Relaxed structures: Im-3m Ta(110) on Pna21 LiB3O5(100)

9 cells of Ta(110) on 2 of LiB3O5(100), with [1-1-1] along [01-1]; the film is strained by +4.9% and +4.6% in the plane and −4.9% along its normal. The learned potential PET-MAD placed the film on the substrate, for up to three pairs of terminations. DFT then relaxed up to 6 Å on each side of the interface, with the rest of the substrate held and the rest of the film rigid, and the same atoms of each slab alone.

The interface (B60Li20O100Ta45), relaxed in r2SCAN+rVV10:
225
Lattice="5.168 7.3279 0 -5.168 7.3279 0 0 0 44.8" pbc="T T F"
O -1.488 8.09 7.002
O 3.68 8.09 7.002
B -1.754 9.387 7.47
B 3.414 9.387 7.47
B -2.199 7.091 7.576
B 2.969 7.091 7.576
O -0.913 3.017 7.693
O -0.913 10.345 7.693
O -1.585 5.865 7.836
O 3.583 5.865 7.836
O -3.106 9.616 7.906
O 2.062 9.616 7.906
O -3.458 7.278 8.093
O 1.71 7.278 8.093
Li -2.413 4.109 8.228
Li 2.755 4.109 8.228
B -3.704 8.568 8.544
B 1.464 8.568 8.544
B -0.749 6.055 8.926
B -0.749 13.383 8.926
O 0.214 5.122 9.235
O 0.214 12.449 9.235
Li -0.104 3.164 9.358
Li -0.104 10.492 9.358
O 0.797 1.462 9.696
O -0.906 7.159 9.674
O 4.262 7.159 9.674
O 0.797 8.789 9.696
O -2.909 4.605 10.135
O 2.259 4.605 10.135
B 1.234 5.503 10.104
B 1.234 12.831 10.104
B 0.185 0.371 10.477
B 0.185 7.699 10.477
O -3.98 6.656 10.816
O 1.188 6.656 10.816
O -1.386 2.988 10.978
O -1.386 10.316 10.978
B -2.313 4.081 11.357
B 2.855 4.081 11.357
O -0.362 0.922 11.707
O -0.362 8.25 11.707
B -1.377 9.168 11.694
B 3.791 9.168 11.694
O -1.558 5.173 12.01
O 3.61 5.173 12.01
O 1.802 3.636 12.267
Li -2.592 6.838 12.288
Li 2.576 6.838 12.288
O 1.802 10.964 12.267
O -2.439 8.795 12.506
O 2.729 8.795 12.506
B -3.341 9.78 12.915
B 1.827 9.78 12.915
B -0.757 4.875 13.073
B -0.757 12.203 13.073
O 0.145 5.861 13.482
O 0.145 13.188 13.482
Li -0.008 0.49 13.7
O -0.782 3.692 13.721
Li -0.008 7.818 13.7
O -0.782 11.02 13.721
O 1.026 2.155 13.977
O 1.026 9.482 13.977
B 1.218 5.494 14.287
O -2.935 6.413 14.283
O 2.232 6.413 14.283
B 1.218 12.822 14.287
B 0.273 3.248 14.634
B 0.273 10.576 14.634
O 1.223 4.335 14.993
O 1.223 11.663 14.993
O -1.361 7.999 15.146
O 3.807 7.999 15.146
B -2.311 6.912 15.505
B 2.857 6.912 15.505
O -0.351 2.749 15.856
B -1.366 9.158 15.852
B 3.802 9.158 15.852
O -0.351 10.077 15.856
O -1.558 5.818 16.162
O 3.61 5.818 16.162
Li -2.592 4.154 16.439
Li 2.576 4.154 16.439
O -3.366 7.356 16.418
O 1.802 7.356 16.418
O -2.439 9.524 16.657
O 2.729 9.524 16.657
B -3.341 8.539 17.066
B 1.827 8.539 17.066
B -0.757 6.116 17.224
B -0.757 13.444 17.224
O 0.145 5.131 17.633
O 0.145 12.459 17.633
Li -0.008 3.174 17.851
O -0.782 7.3 17.872
O 4.386 7.3 17.872
Li -0.008 10.502 17.851
O 1.026 1.509 18.129
O 1.026 8.837 18.129
O -2.935 4.579 18.434
O 2.232 4.579 18.434
B 1.218 5.498 18.438
B 1.218 12.826 18.438
B 0.273 0.416 18.785
B 0.273 7.744 18.785
O -3.945 6.657 19.144
O 1.223 6.657 19.144
O -1.361 2.993 19.297
O -1.361 10.321 19.297
B -2.311 4.08 19.656
B 2.857 4.08 19.656
O -0.351 0.915 20.007
O -0.351 8.243 20.007
B -1.366 9.162 20.003
B 3.802 9.162 20.003
O -1.558 5.173 20.312
O 3.61 5.173 20.312
O 1.802 3.636 20.569
Li -2.592 6.838 20.59
Li 2.576 6.838 20.59
O 1.802 10.964 20.569
O -2.439 8.795 20.808
O 2.729 8.795 20.808
B -3.341 9.78 21.217
B 1.827 9.78 21.217
B -0.757 4.875 21.375
B -0.757 12.203 21.375
O 0.145 5.861 21.784
O 0.145 13.188 21.784
Li -0.008 0.49 22.002
O -0.782 3.692 22.023
Li -0.008 7.818 22.002
O -0.782 11.02 22.023
O 1.032 2.15 22.276
O 1.024 9.488 22.281
O 2.244 6.394 22.536
B 1.219 5.488 22.571
O -2.918 6.374 22.638
B 1.212 12.815 22.616
B 0.268 3.244 22.93
B 0.272 10.573 22.938
O 1.235 4.324 23.267
O 1.189 11.658 23.326
O 3.777 8.018 23.421
O -1.336 7.946 23.509
B 2.811 6.942 23.768
B -2.28 6.851 23.882
O -0.347 2.735 24.136
B 3.791 9.17 24.144
O -0.401 10.083 24.149
B -1.347 9.091 24.219
Li -2.279 11.376 24.22
O -1.522 5.784 24.542
O 3.529 5.827 24.453
O 1.727 7.439 24.584
O -3.343 7.294 24.769
Li -2.717 4.244 24.968
O 2.753 9.541 25.003
O -2.374 9.441 25.09
B 1.828 8.547 25.337
B -3.342 8.469 25.417
B 4.305 6.117 25.541
B -0.757 5.97 25.665
O 0.058 4.917 26.032
O -0.01 12.44 25.994
Li -0.093 3.045 26.118
O 4.199 7.344 26.114
Li -0.204 10.433 26.241
O 0.925 1.469 26.377
O -0.735 7.114 26.433
O 1.014 8.778 26.42
O -2.92 4.857 26.881
B 0.981 12.712 27.004
B -0.036 0.546 27.066
B 0.975 5.151 27.091
O 1.551 6.46 27.053
B 0.5 7.574 27.119
O 1.689 4.059 27.563
O -4.349 6.707 27.557
Ta -2.61 4.461 28.88
Ta -2.168 10.526 29.027
Ta 1.87 6.57 29.146
Ta -1.037 7.158 29.095
Ta -3.881 8.042 29.146
Ta 3.714 8.881 29.087
Ta 0.653 9.52 29.09
Ta 0.151 3.939 29.203
Ta -0.348 12.808 29.177
Ta 2.463 4.758 31.222
Ta -3.274 6.321 31.189
Ta 4.159 7.2 31.233
Ta -1.564 8.817 31.216
Ta 0.743 2.316 31.296
Ta -2.117 3.097 31.289
Ta -0.431 5.582 31.27
Ta 1.288 8.04 31.295
Ta 0.174 11.22 31.25
Ta 0.164 3.933 33.455
Ta -2.707 4.747 33.455
Ta 1.886 6.375 33.455
Ta -0.985 7.189 33.455
Ta -3.856 8.004 33.455
Ta 3.609 8.818 33.455
Ta 0.738 9.632 33.455
Ta -2.133 10.446 33.455
Ta -0.41 12.889 33.455
Ta 0.744 2.304 35.719
Ta -2.127 3.118 35.719
Ta 2.466 4.747 35.719
Ta -0.405 5.561 35.719
Ta -3.276 6.375 35.719
Ta 4.189 7.189 35.719
Ta 1.318 8.004 35.719
Ta -1.553 8.818 35.719
Ta 0.17 11.26 35.719
Ta 0.18 3.933 37.798
Ta -2.691 4.747 37.798
Ta 1.902 6.375 37.798
Ta -0.969 7.19 37.798
Ta -3.84 8.004 37.798
Ta 3.625 8.818 37.798
Ta 0.754 9.632 37.798
Ta -2.117 10.447 37.798
Ta -0.394 12.889 37.798

The strained slab of Im-3m Ta(110) alone (Ta45), relaxed in r2SCAN+rVV10:
45
Lattice="5.168 7.3279 0 -5.168 7.3279 0 0 0 22.4" pbc="T T F"
Ta 0.102 3.916 6.896
Ta -2.769 4.73 6.896
Ta 1.824 6.358 6.896
Ta -1.047 7.173 6.896
Ta -3.918 7.987 6.896
Ta 3.547 8.801 6.896
Ta 0.676 9.615 6.896
Ta -2.195 10.43 6.896
Ta -0.472 12.872 6.896
Ta 0.674 2.287 8.981
Ta 2.397 4.73 8.981
Ta -0.474 5.544 8.981
Ta -3.345 6.358 8.981
Ta 4.12 7.173 8.981
Ta 1.248 7.987 8.981
Ta -1.623 8.801 8.981
Ta 2.971 10.429 8.981
Ta 0.1 11.244 8.981
Ta 0.099 3.915 11.196
Ta -2.772 4.729 11.196
Ta 1.822 6.358 11.196
Ta -1.05 7.172 11.196
Ta -3.921 7.986 11.196
Ta 3.544 8.8 11.196
Ta 0.673 9.615 11.196
Ta -2.198 10.429 11.196
Ta -0.475 12.872 11.196
Ta 0.679 2.287 13.46
Ta 2.402 4.729 13.46
Ta -0.469 5.543 13.46
Ta -3.34 6.358 13.46
Ta 4.124 7.172 13.46
Ta 1.253 7.986 13.46
Ta -1.618 8.8 13.46
Ta 2.976 10.429 13.46
Ta 0.105 11.243 13.46
Ta 0.115 3.916 15.538
Ta -2.756 4.73 15.538
Ta 1.838 6.358 15.538
Ta -1.033 7.172 15.538
Ta -3.904 7.987 15.538
Ta 3.56 8.801 15.538
Ta 0.689 9.615 15.538
Ta -2.182 10.429 15.538
Ta -0.459 12.872 15.538

The interface (B60Li20O100Ta45), relaxed in r2SCAN+rVV10:
225
Lattice="5.168 7.3279 0 -5.168 7.3279 0 0 0 48" pbc="T T F"
O -1.378 5.808 7.4
O 3.79 5.808 7.4
Li -2.835 4.88 7.625
Li 2.333 4.88 7.625
B -0.551 6.177 8.306
B -0.551 13.505 8.306
O 0.746 5.587 8.481
O 0.746 12.915 8.481
O -0.819 7.164 9.312
O 4.349 7.164 9.312
B -3.785 5.574 9.693
B 1.383 5.574 9.693
O -2.861 4.622 9.867
O 2.307 4.622 9.867
B -0.059 7.316 10.41
B 5.109 7.316 10.41
O -4.083 6.553 10.646
O 1.085 6.553 10.646
O -1.371 3.004 10.76
O -1.372 10.332 10.76
B -2.294 4.096 11.088
B 2.874 4.096 11.088
O -0.398 0.892 11.392
O -0.398 8.22 11.392
B -1.438 9.162 11.373
B 3.73 9.162 11.373
O -1.539 5.192 11.772
O 3.629 5.192 11.772
O 1.815 3.664 12.016
O 1.815 10.992 12.016
Li -2.706 6.777 12.098
Li 2.462 6.777 12.098
O -2.514 8.769 12.167
O 2.654 8.769 12.167
B -3.362 9.795 12.624
B 1.806 9.795 12.624
B -0.747 4.878 12.83
B -0.747 12.206 12.83
O 0.15 5.87 13.245
O 0.15 13.198 13.245
Li -0.004 0.508 13.487
O -0.778 3.704 13.488
Li -0.004 7.836 13.487
O -0.778 11.032 13.488
O 1.022 2.164 13.705
O 1.022 9.492 13.705
B 1.218 5.494 14.042
O -2.935 6.413 14.038
O 2.232 6.413 14.038
B 1.218 12.822 14.042
B 0.273 3.248 14.39
B 0.273 10.576 14.39
O 1.223 4.335 14.748
O 1.223 11.663 14.748
O -1.361 7.999 14.901
O 3.807 7.999 14.901
B -2.311 6.912 15.26
B 2.857 6.912 15.26
O -0.351 2.749 15.611
B -1.366 9.158 15.607
B 3.802 9.158 15.607
O -0.351 10.077 15.611
O -1.558 5.818 15.917
O 3.61 5.818 15.917
Li -2.592 4.154 16.194
Li 2.576 4.154 16.194
O -3.366 7.356 16.173
O 1.802 7.356 16.173
O -2.439 9.524 16.412
O 2.729 9.524 16.412
B -3.341 8.539 16.821
B 1.827 8.539 16.821
B -0.757 6.116 16.98
B -0.757 13.444 16.98
O 0.145 5.131 17.388
O 0.145 12.459 17.388
Li -0.008 3.174 17.607
O -0.782 7.3 17.628
O 4.386 7.3 17.628
Li -0.008 10.502 17.607
O 1.026 1.509 17.884
O 1.026 8.837 17.884
O -2.935 4.579 18.189
O 2.232 4.579 18.189
B 1.218 5.498 18.193
B 1.218 12.826 18.193
B 0.273 0.416 18.541
B 0.273 7.744 18.541
O -3.945 6.657 18.899
O 1.223 6.657 18.899
O -1.361 2.993 19.052
O -1.361 10.321 19.052
B -2.311 4.08 19.411
B 2.857 4.08 19.411
O -0.351 0.915 19.762
O -0.351 8.243 19.762
B -1.366 9.162 19.758
B 3.802 9.162 19.758
O -1.558 5.173 20.068
O 3.61 5.173 20.068
O 1.802 3.636 20.324
Li -2.592 6.838 20.345
Li 2.576 6.838 20.345
O 1.802 10.964 20.324
O -2.439 8.795 20.563
O 2.729 8.795 20.563
B -3.341 9.78 20.972
B 1.827 9.78 20.972
B -0.757 4.875 21.131
B -0.757 12.203 21.131
O 0.145 5.861 21.539
O 0.145 13.188 21.539
Li -0.008 0.49 21.758
O -0.782 3.692 21.779
Li -0.008 7.818 21.758
O -0.782 11.02 21.779
O 1.026 2.155 22.035
O 1.026 9.482 22.035
B 1.218 5.494 22.344
O -2.935 6.413 22.34
O 2.232 6.413 22.34
B 1.218 12.822 22.344
B 0.273 3.248 22.692
B 0.273 10.576 22.692
O 1.223 4.335 23.05
O 1.223 11.663 23.05
O -1.361 7.999 23.203
O 3.807 7.999 23.203
B -2.311 6.912 23.562
B 2.857 6.912 23.562
O -0.351 2.749 23.913
B -1.366 9.158 23.909
B 3.802 9.158 23.909
O -0.351 10.077 23.913
O -1.535 5.807 24.203
O 3.613 5.832 24.239
Li 2.597 4.171 24.444
Li -2.6 4.17 24.474
O -3.352 7.339 24.488
O 1.805 7.363 24.471
O -2.439 9.52 24.716
O 2.735 9.531 24.715
B -3.341 8.525 25.132
B 1.837 8.542 25.127
B -0.734 6.108 25.266
B -0.778 13.47 25.326
O 0.152 5.112 25.725
O 0.112 12.465 25.747
Li -0.11 3.114 25.868
O -0.763 7.305 25.876
Li -0.081 10.474 25.915
O 4.363 7.325 25.96
O 1.023 1.515 26.178
O 1.025 8.854 26.174
O -2.927 4.633 26.487
O 2.287 4.631 26.544
B 1.175 12.865 26.547
B 1.2 5.515 26.552
B 0.263 7.757 26.812
B 0.219 0.468 26.906
O 1.182 6.67 27.221
O -1.393 3.041 27.343
O -4.011 6.667 27.27
O -1.482 10.226 27.368
B 2.533 3.665 27.495
B -2.35 4.012 27.602
O -0.359 8.223 28.029
O -0.323 1.032 28.095
B -1.431 9.037 28.132
B -1.101 2.096 28.376
O 1.631 3.46 28.474
O -2.753 4.367 28.82
O -2.49 8.693 28.91
Li -3.35 6.42 29.211
Li 0.639 7.217 29.349
B -3.33 9.724 29.372
O -1.628 2.329 29.6
B -2.413 3.537 30.045
O 1.114 2.294 30.491
O 1.538 10.332 30.605
Ta 2.949 8.872 31.827
Ta -0.527 4.181 31.858
Ta -3.302 4.852 31.914
Ta -4.481 8.041 31.93
Ta 0.023 9.717 31.884
Ta -2.689 10.649 31.941
Ta -1.036 13.014 31.907
Ta 1.364 6.473 32.006
Ta -1.479 7.227 31.954
Ta 0.101 2.408 34.015
Ta 3.582 7.306 34.041
Ta -2.166 8.928 34.022
Ta 2.446 10.534 34.044
Ta -0.442 11.368 34.04
Ta 1.858 4.848 34.093
Ta -1.023 5.66 34.061
Ta -3.873 6.475 34.085
Ta 0.703 8.132 34.053
Ta -0.451 4.034 36.262
Ta -3.322 4.848 36.262
Ta 1.271 6.477 36.262
Ta -1.6 7.291 36.262
Ta -4.471 8.105 36.262
Ta 2.994 8.919 36.262
Ta 0.123 9.733 36.262
Ta -2.748 10.548 36.262
Ta -1.026 12.99 36.262
Ta 0.129 2.405 38.526
Ta 1.851 4.848 38.526
Ta -1.02 5.662 38.526
Ta -3.891 6.477 38.526
Ta 3.574 7.291 38.526
Ta 0.703 8.105 38.526
Ta -2.168 8.919 38.526
Ta 2.426 10.547 38.526
Ta -0.446 11.362 38.526
Ta -0.435 4.034 40.605
Ta -3.306 4.848 40.605
Ta 1.287 6.477 40.605
Ta -1.584 7.291 40.605
Ta -4.455 8.105 40.605
Ta 3.01 8.919 40.605
Ta 0.139 9.734 40.605
Ta -2.732 10.548 40.605
Ta -1.01 12.991 40.605
